Relaxed surfaces of NiPt8 (I4/mmm)

Miller indices refer to the conventional cell with roughly a = 8.4 Å, c = 3.9 Å. A slab's termination, or an adsorbate's site, needn't be the most stable one. Unless it was free, the lattice is the bulk crystal's, which may come from another functional.

A (301) slab (4 Ni and 32 Pt atoms, net moment 10.4 μB), relaxed in r2SCAN:
36
Lattice="8.3028 0 0 -4.143 7.1952 0 0 0 21.0336" pbc="T T F"
Pt 1.392 0.776 7.118
Ni -1.397 5.608 7.135
Pt 4.182 5.601 7.118
Pt 4.138 0.802 7.175
Pt 6.922 0.798 7.177
Pt 0.02 3.225 7.164
Pt 2.733 3.22 7.18
Pt 5.53 3.209 7.175
Pt 1.375 5.568 7.164
Pt -1.354 4.016 9.342
Pt -2.752 6.391 9.343
Pt 0.004 6.364 9.342
Pt 0.004 1.63 9.444
Pt 2.764 1.643 9.434
Ni 1.382 4.001 9.384
Pt 4.115 3.98 9.434
Pt 2.749 6.378 9.444
Pt 5.51 1.615 9.503
Pt 0.019 4.789 11.531
Pt 2.78 0.026 11.589
Pt 1.413 2.423 11.599
Ni 4.146 2.403 11.649
Pt 2.765 4.761 11.599
Pt 5.525 4.773 11.589
Pt 5.525 0.039 11.692
Pt 8.281 0.013 11.691
Pt 6.882 2.388 11.692
Pt 1.347 0.803 13.915
Pt 4.154 0.836 13.87
Ni 6.926 0.796 13.898
Pt -0.001 3.194 13.858
Pt 2.795 3.184 13.854
Pt 5.508 3.179 13.87
Pt -1.393 5.605 13.856
Pt 1.391 5.602 13.858
Pt 4.136 5.627 13.915

A (301) slab with H added as an adsorbate (1 H, 4 Ni and 32 Pt atoms, net moment 10.6 μB), relaxed in r2SCAN with the first 18 atoms held:
37
Lattice="8.3028 0 0 -4.143 7.1952 0 0 0 21.0336" pbc="T T F"
Pt 1.392 0.776 5.868
Pt 4.138 0.802 5.925
Pt 6.922 0.798 5.927
Pt 0.02 3.225 5.914
Pt 2.733 3.22 5.93
Pt 5.53 3.209 5.925
Ni -1.397 5.608 5.885
Pt 1.375 5.568 5.914
Pt 4.182 5.601 5.868
Pt -1.354 4.016 8.092
Ni 1.382 4.001 8.134
Pt -2.752 6.391 8.093
Pt 0.004 6.364 8.092
Pt 0.004 1.63 8.194
Pt 2.764 1.643 8.184
Pt 4.115 3.98 8.184
Pt 2.749 6.378 8.194
Pt 5.51 1.615 8.253
Pt 2.774 0.015 10.339
Pt 0.017 4.782 10.281
Pt 5.521 0.026 10.442
Pt 1.409 2.408 10.352
Ni 4.141 2.391 10.396
Pt 6.885 2.373 10.433
Pt 2.764 4.753 10.375
Pt 5.508 4.765 10.359
Pt 4.131 7.18 10.447
Pt 4.137 0.804 12.621
Ni 6.91 0.765 12.646
Pt 5.501 3.138 12.605
Pt -0.017 3.167 12.611
Pt 2.774 3.151 12.604
Pt -1.401 5.579 12.608
Pt 1.362 5.573 12.613
Pt 1.329 0.776 12.659
Pt 4.107 5.593 12.766
H 4.065 5.6 14.308

A (301) slab with H added as an adsorbate (1 H, 4 Ni and 32 Pt atoms, net moment 10.4 μB), relaxed in r2SCAN with the first 18 atoms held:
37
Lattice="8.3028 0 0 -4.143 7.1952 0 0 0 21.0336" pbc="T T F"
Pt 1.392 0.776 5.868
Pt 4.138 0.802 5.925
Pt 6.922 0.798 5.927
Pt 0.02 3.225 5.914
Pt 2.733 3.22 5.93
Pt 5.53 3.209 5.925
Ni -1.397 5.608 5.885
Pt 1.375 5.568 5.914
Pt 4.182 5.601 5.868
Pt -1.354 4.016 8.092
Ni 1.382 4.001 8.134
Pt -2.752 6.391 8.093
Pt 0.004 6.364 8.092
Pt 0.004 1.63 8.194
Pt 2.764 1.643 8.184
Pt 4.115 3.98 8.184
Pt 2.749 6.378 8.194
Pt 5.51 1.615 8.253
Pt 2.782 0.022 10.348
Pt 0.021 4.788 10.284
Pt 5.529 4.773 10.348
Pt 5.53 0.035 10.437
Pt 1.417 2.414 10.36
Ni 4.153 2.399 10.399
Pt 6.889 2.385 10.437
Pt 2.775 4.763 10.36
Pt 8.291 0.007 10.451
Pt 4.174 0.832 12.626
Ni 6.895 0.815 12.647
Pt -0.005 3.196 12.614
Pt 2.804 3.178 12.606
Pt 5.521 3.161 12.625
Pt -1.354 5.582 12.639
Pt 1.387 5.604 12.614
Pt 1.361 0.851 12.695
Pt 4.1 5.592 12.695
H -2.818 6.428 13.522

A (301) slab with H added as an adsorbate (1 H, 4 Ni and 32 Pt atoms, net moment 10.2 μB), relaxed in r2SCAN with the first 18 atoms held:
37
Lattice="8.3028 0 0 -4.143 7.1952 0 0 0 21.0336" pbc="T T F"
Pt 1.392 0.776 5.868
Pt 4.138 0.802 5.925
Pt 6.922 0.798 5.927
Pt 0.02 3.225 5.914
Pt 2.733 3.22 5.93
Pt 5.53 3.209 5.925
Ni -1.397 5.608 5.885
Pt 1.375 5.568 5.914
Pt 4.182 5.601 5.868
Pt -1.354 4.016 8.092
Ni 1.382 4.001 8.134
Pt -2.752 6.391 8.093
Pt 0.004 6.364 8.092
Pt 0.004 1.63 8.194
Pt 2.764 1.643 8.184
Pt 4.115 3.98 8.184
Pt 2.749 6.378 8.194
Pt 5.51 1.615 8.253
Pt 2.774 0.031 10.349
Pt 0.018 4.781 10.292
Pt 2.766 4.757 10.347
Pt 5.528 4.77 10.337
Pt 5.525 0.035 10.431
Pt 1.411 2.417 10.361
Ni 4.152 2.4 10.397
Pt 6.889 2.389 10.442
Pt 8.28 0.016 10.46
Pt 4.175 0.832 12.621
Ni 6.935 0.753 12.619
Pt 2.821 3.183 12.6
Pt 5.514 3.173 12.619
Pt -1.376 5.597 12.605
Pt 1.411 5.601 12.606
Pt 1.406 0.769 12.72
Pt 0.002 3.229 12.656
Pt 4.153 5.599 12.661
H 0.207 1.721 13.563

A (301) slab with O added as an adsorbate (4 Ni, 1 O and 32 Pt atoms, net moment 9.8 μB), relaxed in r2SCAN with the first 18 atoms held:
37
Lattice="8.3028 0 0 -4.143 7.1952 0 0 0 21.0336" pbc="T T F"
Pt 1.392 0.776 5.868
Pt 4.138 0.802 5.925
Pt 6.922 0.798 5.927
Pt 0.02 3.225 5.914
Pt 2.733 3.22 5.93
Pt 5.53 3.209 5.925
Ni -1.397 5.608 5.885
Pt 1.375 5.568 5.914
Pt 4.182 5.601 5.868
Pt -1.354 4.016 8.092
Ni 1.382 4.001 8.134
Pt -2.752 6.391 8.093
Pt 0.004 6.364 8.092
Pt 0.004 1.63 8.194
Pt 2.764 1.643 8.184
Pt 4.115 3.98 8.184
Pt 2.749 6.378 8.194
Pt 5.51 1.615 8.253
Pt 2.78 0.021 10.332
Pt 1.412 2.43 10.336
Pt 0.029 4.801 10.308
Ni 4.147 2.408 10.383
Pt 6.884 2.388 10.438
Pt 2.761 4.774 10.362
Pt 5.511 4.783 10.355
Pt 5.533 0.032 10.453
Pt 8.277 0.007 10.457
Pt 1.394 0.813 12.645
Pt 4.131 0.851 12.599
Ni 6.918 0.904 12.626
Pt 0.003 3.175 12.604
Pt 2.798 3.168 12.594
Pt 5.512 3.174 12.615
Pt -1.388 5.582 12.613
Pt 1.285 5.567 12.691
Pt 4.255 5.557 12.756
O 2.757 6.527 13.659
